Relaxed crystal structures

W2AlSi3 (P4mm), relaxed in PBEsol:
{"group": "P4mm", "cell": {"a": 3.203, "c": 8.045}, "sites": [["W", "1a", 0, 0, 0], ["W", "1b", 0.5, 0.5, 0.4833], ["Al", "1a", 0, 0, 0.6632], ["Si", "1a", 0, 0, 0.3306], ["Si", "1b", 0.5, 0.5, 0.1621], ["Si", "1b", 0.5, 0.5, 0.8321]]}
